Relaxed structures: Ti3SiC2 on ZnS(110)

The contact is strained to fit the semiconductor's face, in one or more orientations, and the learned potential PET-MAD chose the terminations. DFT then relaxed each cell, with the semiconductor's middle held.

A periodic cell with two interfaces (C60S62Si20Ti90Zn56), relaxed in r2SCAN:
288
Lattice="0 5.388 0 -15.2396 0 0 7.3536 0.178 52.9868" pbc="T T T"
Zn -13.335 2.694 0
Zn -9.525 2.694 0
Zn -5.715 2.694 0
Zn -1.905 2.694 0
S -11.43 4.041 0
S -7.62 4.041 0
S -3.81 4.041 0
S 0 4.041 0
S -13.335 1.347 1.905
S -9.525 1.347 1.905
S -5.715 1.347 1.905
S -1.905 1.347 1.905
Zn -11.43 5.388 1.905
Zn -7.62 5.388 1.905
Zn -3.81 5.388 1.905
Zn 0 5.388 1.905
Zn -13.335 2.694 3.81
Zn -9.525 2.694 3.81
Zn -5.715 2.694 3.81
Zn -1.905 2.694 3.81
S -11.43 4.041 3.81
S -7.62 4.041 3.81
S -3.81 4.041 3.81
S 0 4.041 3.81
Zn -11.408 0.024 5.699
Zn 0.016 0.022 5.678
S -5.73 1.334 5.726
S -1.903 1.333 5.686
Zn -7.618 5.356 5.735
Zn -3.821 5.383 5.72
S -13.314 1.383 5.761
S -9.506 1.375 5.765
Zn -1.942 2.665 7.593
S -3.823 4 7.586
S -0.021 4.082 7.569
Zn -5.623 2.564 7.711
Zn -9.489 2.708 7.733
Zn -13.357 2.786 7.656
S -7.555 4.011 7.684
S -11.407 4.098 7.665
Zn -7.641 0.322 9.228
Zn -11.341 0.414 9.184
Zn 0.001 0.24 9.358
S -2.067 1.239 9.441
S -5.603 1.231 9.661
S -13.284 1.537 9.669
S -9.476 1.504 9.723
Zn -3.835 4.912 9.774
S -0.247 4.077 10.998
Zn -2.248 2.907 11.059
Zn -4.744 2.902 11.321
Zn -13.493 2.968 11.635
Zn -0.624 4.933 13.039
S -5.59 2.009 13.313
S -2.168 2.058 13.314
S -12.755 4.643 13.289
S -10.964 1.922 13.363
S 0.83 1.891 13.406
S -8.273 4.111 13.37
S -3.756 4.774 13.389
Ti -12.8 2.931 15.012
Ti -3.719 3.002 15.004
Ti 0.934 0.209 15.076
Ti -11.32 0.266 15.057
Ti -5.2 0.293 15.063
Ti -2.222 0.263 15.054
Ti -9.76 2.918 15.105
Ti -0.649 2.893 15.058
Ti -6.799 2.962 15.111
Ti -8.273 0.197 15.169
C -0.642 1.143 16.144
C -3.723 1.153 16.142
C -11.276 3.816 16.144
C -2.189 3.843 16.139
C 0.899 3.803 16.145
C -5.259 3.857 16.141
C -12.801 1.114 16.153
C -9.788 1.143 16.196
C -6.757 1.171 16.175
C -8.268 3.876 16.291
Ti -2.18 2.049 17.429
Ti 0.891 2.029 17.43
Ti -3.701 4.738 17.446
Ti -0.647 4.727 17.412
Ti 2.414 4.711 17.447
Ti -11.314 2.033 17.463
Ti -8.267 2.055 17.488
Ti -5.22 2.061 17.453
Ti -9.799 4.736 17.485
Ti -6.734 4.755 17.482
C -11.32 0.24 18.74
C -2.171 0.246 18.707
C 0.88 0.233 18.711
C -5.211 0.257 18.734
C -3.69 2.948 18.711
C -0.646 2.933 18.709
C 2.4 2.932 18.72
C -8.265 0.255 18.772
C -9.791 2.939 18.759
C -6.739 2.948 18.756
Ti -0.645 1.141 19.802
Ti 2.394 1.141 19.83
Ti -6.729 1.156 19.846
Ti -3.685 1.155 19.824
Ti -11.323 3.837 19.842
Ti -2.164 3.842 19.812
Ti 0.872 3.832 19.813
Ti -5.206 3.851 19.837
Ti -9.799 1.148 19.852
Ti -8.264 3.844 19.861
Si -8.263 2.041 21.875
Si -2.16 2.047 21.857
Si 0.873 2.045 21.858
Si -11.335 2.06 21.871
Si -5.194 2.067 21.868
Si -9.799 4.75 21.874
Si 2.38 4.742 21.864
Si -6.726 4.754 21.872
Si -3.669 4.754 21.862
Si -0.646 4.759 21.857
Ti -9.791 1.147 23.896
Ti -6.735 1.148 23.895
Ti -3.687 1.147 23.892
Ti -0.644 1.144 23.893
Ti 2.399 1.145 23.894
Ti -11.316 3.84 23.896
Ti -8.263 3.841 23.894
Ti -5.21 3.843 23.893
Ti -2.164 3.838 23.891
Ti 0.877 3.837 23.893
C -11.315 0.244 24.997
C -8.263 0.246 24.995
C -5.211 0.246 24.996
C -2.166 0.244 24.996
C 0.878 0.242 24.998
C -9.788 2.939 24.996
C -6.737 2.941 24.995
C -3.687 2.939 24.996
C -0.644 2.937 24.997
C 2.4 2.937 24.998
Ti -11.313 2.041 26.278
Ti -8.262 2.041 26.277
Ti -5.212 2.043 26.276
Ti -2.167 2.04 26.276
Ti 0.878 2.04 26.278
Ti -9.788 4.735 26.278
Ti -6.736 4.736 26.276
Ti -3.689 4.736 26.276
Ti -0.644 4.734 26.277
Ti 2.402 4.735 26.278
C -9.787 1.143 27.56
C -6.735 1.144 27.557
C -3.689 1.144 27.556
C -0.645 1.143 27.557
C 2.401 1.143 27.559
C -11.313 3.837 27.558
C -8.261 3.838 27.558
C -5.211 3.839 27.556
C -2.167 3.839 27.556
C 0.877 3.838 27.558
Ti -8.259 0.242 28.66
Ti -5.21 0.244 28.66
Ti -2.167 0.243 28.661
Ti 0.876 0.243 28.661
Ti 3.926 0.242 28.661
Ti -9.786 2.937 28.659
Ti -6.734 2.937 28.658
Ti -3.687 2.937 28.658
Ti -0.647 2.936 28.66
Ti 2.4 2.937 28.659
Si -8.247 2.035 30.68
Si -5.185 2.039 30.692
Si -2.167 2.024 30.698
Si 0.852 2.039 30.692
Si 3.914 2.035 30.68
Si -9.786 4.718 30.676
Si -6.719 4.714 30.684
Si -3.685 4.718 30.695
Si -0.65 4.718 30.696
Si 2.387 4.713 30.684
Ti -8.251 0.24 32.696
Ti -5.199 0.242 32.727
Ti -2.167 0.242 32.743
Ti 0.866 0.242 32.726
Ti 3.919 0.239 32.696
Ti -9.786 2.934 32.695
Ti -6.723 2.937 32.715
Ti -3.678 2.94 32.742
Ti -0.655 2.94 32.741
Ti 2.39 2.937 32.715
C -9.786 1.133 33.788
C -6.728 1.141 33.807
C -3.685 1.148 33.846
C -0.648 1.148 33.846
C 2.395 1.141 33.807
C -8.257 3.832 33.795
C -5.205 3.842 33.828
C 0.872 3.842 33.828
C 3.924 3.832 33.794
C -2.166 3.845 33.852
Ti -8.26 2.021 35.063
Ti -5.205 2.036 35.101
Ti -2.166 2.044 35.126
Ti 0.872 2.036 35.101
Ti 3.928 2.021 35.062
Ti -9.786 4.739 35.056
Ti -6.738 4.74 35.092
Ti -0.645 4.75 35.132
Ti 2.405 4.74 35.092
Ti -3.688 4.75 35.132
C -8.256 0.227 36.341
C 3.923 0.227 36.341
C -9.786 2.92 36.319
C -5.214 0.247 36.409
C 0.882 0.247 36.409
C -2.167 0.261 36.443
C -6.732 2.927 36.356
C 2.399 2.927 36.356
C -3.698 2.952 36.423
C -0.635 2.952 36.423
Ti -8.306 3.791 37.409
Ti 3.973 3.791 37.408
Ti -9.786 1.095 37.463
Ti -6.747 1.182 37.473
Ti -3.701 1.193 37.536
Ti -0.631 1.192 37.536
Ti 2.414 1.182 37.472
Ti -5.262 3.834 37.462
Ti -2.166 3.841 37.487
Ti 0.929 3.834 37.462
S -9.787 4.675 39.082
S -8.26 1.994 39.15
S 3.927 1.994 39.15
S -5.261 2.116 39.269
S -2.166 2.118 39.296
S 0.928 2.115 39.269
Zn -3.777 4.811 39.549
Zn -0.554 4.81 39.549
Zn -7.109 4.944 39.571
Zn 2.778 4.944 39.571
Zn 5.453 3.011 41.19
Zn -5.833 2.799 41.542
Zn 1.499 2.799 41.542
Zn -2.167 2.802 41.589
S -7.719 4.156 41.656
S -4.002 4.217 41.731
S -0.332 4.217 41.731
S 3.385 4.156 41.656
S 5.452 1.566 43.241
Zn -7.892 0.216 43.442
Zn 3.556 0.216 43.442
S -5.949 1.504 43.463
S -2.168 1.516 43.511
S 1.613 1.504 43.463
Zn -4.059 0.192 43.589
Zn -0.277 0.192 43.589
Zn 5.451 2.841 45.23
S -7.906 4.232 45.345
S 3.568 4.232 45.345
Zn -6.008 2.887 45.35
Zn -2.169 2.884 45.401
Zn 1.671 2.887 45.35
S -4.081 4.2 45.434
S -0.256 4.2 45.434
S 5.45 1.552 47.221
Zn -7.91 0.173 47.261
Zn -4.093 0.199 47.297
Zn -0.247 0.199 47.297
Zn 3.57 0.174 47.261
S -6 1.53 47.264
S -2.17 1.516 47.288
S 1.661 1.53 47.264
Zn -5.981 2.872 49.177
Zn -2.171 2.872 49.177
Zn 1.639 2.872 49.177
Zn 5.449 2.872 49.177
S -7.886 4.219 49.177
S -4.076 4.219 49.177
S -0.266 4.219 49.177
S 3.544 4.219 49.177
Zn -7.886 0.178 51.082
Zn -4.076 0.178 51.082
Zn -0.266 0.178 51.082
Zn 3.544 0.178 51.082
S -5.981 1.525 51.082
S -2.171 1.525 51.082
S 1.639 1.525 51.082
S 5.449 1.525 51.082

A periodic cell with two interfaces (C72S72Si24Ti108Zn68), relaxed in r2SCAN:
344
Lattice="-7.6198 5.388 0 -3.8099 -10.776 0 2.6216 3.6095 51.2678" pbc="T T T"
Zn -5.715 -8.082 0
S -7.62 -6.735 0
S -3.81 -6.735 0
Zn -9.525 -2.694 0
Zn -5.715 -2.694 0
Zn -1.905 -2.694 0
S -7.62 -1.347 0
S -3.81 -1.347 0
Zn -5.715 2.694 0
S -7.62 4.041 0
Zn -7.62 -5.388 1.905
Zn -3.81 -5.388 1.905
S -9.525 -4.041 1.905
S -5.715 -4.041 1.905
S -1.905 -4.041 1.905
Zn -7.62 0 1.905
Zn -3.81 0 1.905
Zn 0 0 1.905
S -5.715 1.347 1.905
S -1.905 1.347 1.905
Zn -5.715 -8.082 3.81
S -7.62 -6.735 3.81
S -3.81 -6.735 3.81
Zn -9.525 -2.694 3.81
Zn -5.715 -2.694 3.81
Zn -1.905 -2.694 3.81
S -7.62 -1.347 3.81
S -3.81 -1.347 3.81
Zn -5.715 2.694 3.81
S -7.62 4.041 3.81
Zn -7.621 -5.389 5.698
Zn -3.818 -5.376 5.691
S -9.52 -4.039 5.726
S -5.724 -4.029 5.72
S -1.911 -4.036 5.745
Zn -7.628 -0.005 5.718
Zn -3.812 0.008 5.693
Zn 0.006 -0.004 5.704
S -5.724 1.347 5.739
S -1.9 1.341 5.715
Zn -5.72 -8.091 7.607
S -7.64 -6.767 7.583
S -3.802 -6.753 7.581
Zn -9.51 -2.685 7.626
Zn -5.721 -2.646 7.604
S -3.795 -1.337 7.6
S -7.642 4.029 7.609
Zn -1.906 -2.719 7.674
S -7.626 -1.302 7.67
Zn -5.743 2.676 7.661
Zn -7.634 -5.382 9.435
Zn -3.75 -5.349 9.41
S -5.686 -4.094 9.422
S -9.578 -4.074 9.511
Zn -3.873 0.045 9.451
Zn -0.022 -0.008 9.493
Zn -7.617 0.004 9.641
S -5.724 1.389 9.645
S -1.927 1.353 9.563
S -1.888 -4.003 9.669
Zn -5.795 -7.721 11.099
S -3.793 -6.643 11.334
S -7.669 -1.7 11.296
S -4.005 -1.34 11.296
S -7.54 3.941 11.322
S -7.548 -6.403 11.449
Zn -5.687 -2.959 11.413
Zn -9.719 -2.834 11.463
Zn -1.991 -2.496 11.508
Zn -5.438 2.855 11.473
Zn -3.46 -5.737 13.449
Zn -4.536 -0.582 13.42
Zn -7.566 -1.535 13.531
Zn -7.353 4.496 13.496
S -5.502 -3.869 13.709
S -10.318 -3.465 13.755
S -1.978 0.636 13.82
S -4.658 2.457 13.821
S -2.35 -2.617 13.872
S -7.472 0.96 13.858
Ti -5.664 0.915 15.535
Ti -2.791 2.217 15.514
Ti -3.682 -7.206 15.619
Ti -6.191 -5.365 15.564
Ti -3.427 -4.004 15.555
Ti -8.793 -3.517 15.593
Ti -0.577 -2.752 15.564
Ti -5.919 -2.249 15.589
Ti -2.989 -0.885 15.562
Ti -8.452 -0.391 15.646
Ti -0.217 0.527 15.57
Ti -5.333 3.998 15.575
C -4.462 -5.53 16.624
C -6.957 -3.744 16.605
C -4.131 -2.377 16.624
C -9.533 -1.943 16.64
C -1.262 -1.027 16.632
C -3.8 0.774 16.599
C -0.962 2.117 16.625
C -6.347 2.562 16.625
C -3.51 3.915 16.569
C -6.02 5.713 16.609
C -1.61 -4.166 16.659
C -6.675 -0.583 16.65
Ti -2.968 -8.828 17.93
Ti -5.518 -7.037 17.899
Ti -2.662 -5.66 17.934
Ti -8.049 -5.234 17.884
Ti -5.183 -3.877 17.922
Ti -2.336 -2.527 17.92
Ti -7.719 -2.071 17.936
Ti -4.861 -0.728 17.905
Ti -2.016 0.616 17.907
Ti -7.409 1.066 17.938
Ti -4.555 2.398 17.898
Ti -7.107 4.213 17.903
C -3.716 -7.175 19.184
C -6.255 -5.38 19.166
C -3.394 -4.027 19.187
C -8.787 -3.582 19.174
C -0.535 -2.678 19.185
C -5.928 -2.232 19.184
C -3.076 -0.882 19.179
C -8.472 -0.438 19.199
C -0.217 0.462 19.176
C -5.611 0.914 19.176
C -2.76 2.259 19.169
C -5.296 4.052 19.168
Ti -3.501 3.901 20.244
Ti -4.459 -5.534 20.258
Ti -1.594 -4.176 20.268
Ti -6.993 -3.739 20.253
Ti -4.136 -2.381 20.259
Ti -9.534 -1.936 20.264
Ti -1.277 -1.033 20.255
Ti -6.667 -0.584 20.267
Ti -3.814 0.761 20.256
Ti -0.962 2.107 20.261
Ti -6.351 2.563 20.255
Ti -6.035 5.693 20.251
Si -2.953 -8.828 22.275
Si -5.533 -7 22.274
Si -2.663 -5.645 22.277
Si -8.032 -5.2 22.274
Si -5.172 -3.878 22.274
Si -2.333 -2.521 22.275
Si -7.727 -2.1 22.273
Si -4.857 -0.711 22.275
Si -1.992 0.632 22.274
Si -7.375 1.099 22.276
Si -4.548 2.423 22.273
Si -7.101 4.243 22.273
Ti -4.457 -5.537 24.283
Ti -1.597 -4.187 24.276
Ti -6.993 -3.742 24.285
Ti -4.137 -2.394 24.279
Ti -9.536 -1.946 24.276
Ti -1.281 -1.044 24.282
Ti -6.675 -0.597 24.273
Ti -3.818 0.751 24.28
Ti -0.961 2.099 24.281
Ti -6.359 2.551 24.282
Ti -3.505 3.895 24.286
Ti -6.041 5.689 24.285
C -3.711 -7.175 25.364
C -6.251 -5.378 25.37
C -3.393 -4.032 25.365
C -8.791 -3.582 25.368
C -0.537 -2.683 25.363
C -5.934 -2.235 25.361
C -3.077 -0.888 25.364
C -8.474 -0.44 25.356
C -0.219 0.46 25.366
C -5.617 0.908 25.362
C -2.759 2.255 25.364
C -5.3 4.052 25.369
Ti -2.65 -5.675 26.635
Ti -5.191 -3.88 26.638
Ti -2.335 -2.533 26.636
Ti -7.732 -2.083 26.635
Ti -4.875 -0.737 26.633
Ti -2.016 0.611 26.637
Ti -7.414 1.059 26.632
Ti 0.842 1.959 26.639
Ti -4.558 2.408 26.637
Ti -1.698 3.755 26.639
Ti -7.097 4.204 26.639
Ti -4.239 5.551 26.642
C -1.908 -7.318 27.906
C -4.448 -5.521 27.913
C -1.592 -4.176 27.909
C -6.989 -3.727 27.913
C -4.131 -2.379 27.907
C -1.275 -1.033 27.91
C -6.672 -0.583 27.903
C -3.815 0.762 27.906
C -0.956 2.11 27.908
C -6.355 2.56 27.906
C -3.497 3.907 27.911
C -6.036 5.703 27.914
Ti -3.703 -7.161 28.992
Ti -6.244 -5.367 28.998
Ti -3.388 -4.018 28.996
Ti -8.785 -3.568 28.997
Ti -0.533 -2.673 28.991
Ti -5.928 -2.22 28.991
Ti -3.073 -0.876 28.991
Ti -8.466 -0.427 28.989
Ti -0.214 0.472 28.995
Ti -5.612 0.919 28.988
Ti -2.756 2.266 28.989
Ti -5.295 4.062 28.996
Si -2.633 -5.704 30.999
Si -5.207 -3.87 30.999
Si -2.359 -2.539 31
Si -7.739 -2.094 31
Si -4.875 -0.752 31
Si -2.023 0.612 31
Si -7.407 1.057 31.001
Si 0.819 1.964 30.998
Si -4.582 2.387 31.001
Si -1.71 3.693 30.999
Si -7.108 4.166 31
Si -4.233 5.529 30.999
Ti -3.711 -7.169 33.012
Ti -6.245 -5.376 33.012
Ti -3.391 -4.025 33.014
Ti -8.786 -3.577 33.007
Ti -0.535 -2.677 33.017
Ti -5.927 -2.225 33.021
Ti -3.078 -0.877 33.022
Ti -8.471 -0.43 33.023
Ti -0.222 0.466 33.01
Ti -5.614 0.912 33.025
Ti -2.761 2.256 33.018
Ti -5.295 4.054 33.009
C -1.908 -7.319 34.092
C -4.451 -5.527 34.091
C -1.596 -4.177 34.093
C -6.984 -3.73 34.086
C -4.133 -2.379 34.105
C -1.279 -1.032 34.094
C -6.67 -0.579 34.1
C -3.817 0.759 34.108
C -0.962 2.104 34.099
C -6.354 2.557 34.098
C -3.496 3.902 34.097
C -6.034 5.702 34.081
Ti 0.838 1.965 35.342
Ti -7.097 4.212 35.348
Ti -2.667 -5.696 35.363
Ti -5.182 -3.878 35.357
Ti -2.351 -2.524 35.353
Ti -7.734 -2.088 35.355
Ti -4.873 -0.739 35.381
Ti -2.024 0.617 35.376
Ti -7.409 1.058 35.373
Ti -4.553 2.409 35.362
Ti -1.705 3.739 35.367
Ti -4.217 5.55 35.351
C -3.387 -4.019 36.647
C -0.535 -2.677 36.625
C -8.466 -0.445 36.65
C -0.207 0.447 36.63
C 0.086 3.584 36.639
C -5.3 4.036 36.646
C -2.446 5.383 36.644
C -4.971 7.211 36.617
C -5.923 -2.218 36.66
C -3.085 -0.882 36.686
C -5.635 0.926 36.684
C -2.778 2.238 36.67
Ti -1.613 -4.172 37.636
Ti -6.019 5.755 37.64
Ti -1.9 -7.359 37.731
Ti -4.509 -5.542 37.709
Ti -6.943 -3.706 37.696
Ti -1.291 -1.084 37.681
Ti -6.702 -0.657 37.714
Ti -3.89 0.764 37.72
Ti -0.907 2.098 37.731
Ti -6.328 2.629 37.7
Ti -3.493 3.848 37.738
Ti -4.112 -2.406 37.781
S -5.144 -3.878 39.433
S -7.779 -2.063 39.401
S 0.886 1.845 39.414
S -1.695 3.651 39.4
S -1.954 -2.676 39.512
S -4.751 2.38 39.531
Zn 0.493 -0.646 39.73
Zn -2.856 -5.201 39.789
Zn -2.141 0.531 39.842
Zn -3.798 5.689 39.844
Zn -5.042 -0.499 40.166
S -6.883 0.072 41.547
S -3.126 -0.298 41.736
Zn -8.454 -1.538 41.786
Zn -5.009 3.377 41.828
Zn -1.272 3.843 41.774
S -3.004 -5.901 41.911
Zn -1.507 -1.936 41.878
S 0.601 -0.804 41.951
S -3.312 4.968 41.955
S -5.012 -3.048 43.528
S -1.179 2.288 43.545
S -4.978 7.712 43.545
Zn 0.74 0.955 43.563
S -1.25 -3.223 43.735
Zn -6.865 0.884 43.659
Zn -3.057 0.91 43.711
Zn -3.233 -4.433 43.752
S -4.961 2.206 43.779
Zn -3.045 6.435 43.77
Zn -8.812 -1.779 45.524
Zn -5 -1.846 45.469
Zn -1.179 -1.769 45.55
S 0.715 -0.385 45.52
Zn -1.193 3.586 45.528
S -3.11 -5.856 45.593
S -6.901 -0.453 45.562
S -3.089 -0.452 45.578
Zn -5.002 3.661 45.582
S -3.083 4.959 45.579
Zn -3.093 -4.472 47.458
S -4.998 -3.125 47.458
S -1.188 -3.125 47.458
Zn -6.903 0.916 47.458
Zn -3.093 0.916 47.458
Zn 0.717 0.916 47.458
S -4.998 2.263 47.458
S -1.188 2.263 47.458
Zn -3.093 6.304 47.458
S -4.998 7.651 47.458
S -3.093 -5.819 49.363
Zn -8.808 -1.778 49.363
Zn -4.998 -1.778 49.363
Zn -1.188 -1.778 49.363
S -6.903 -0.431 49.363
S -3.093 -0.431 49.363
S 0.717 -0.431 49.363
Zn -4.998 3.61 49.363
Zn -1.188 3.61 49.363
S -3.093 4.957 49.363
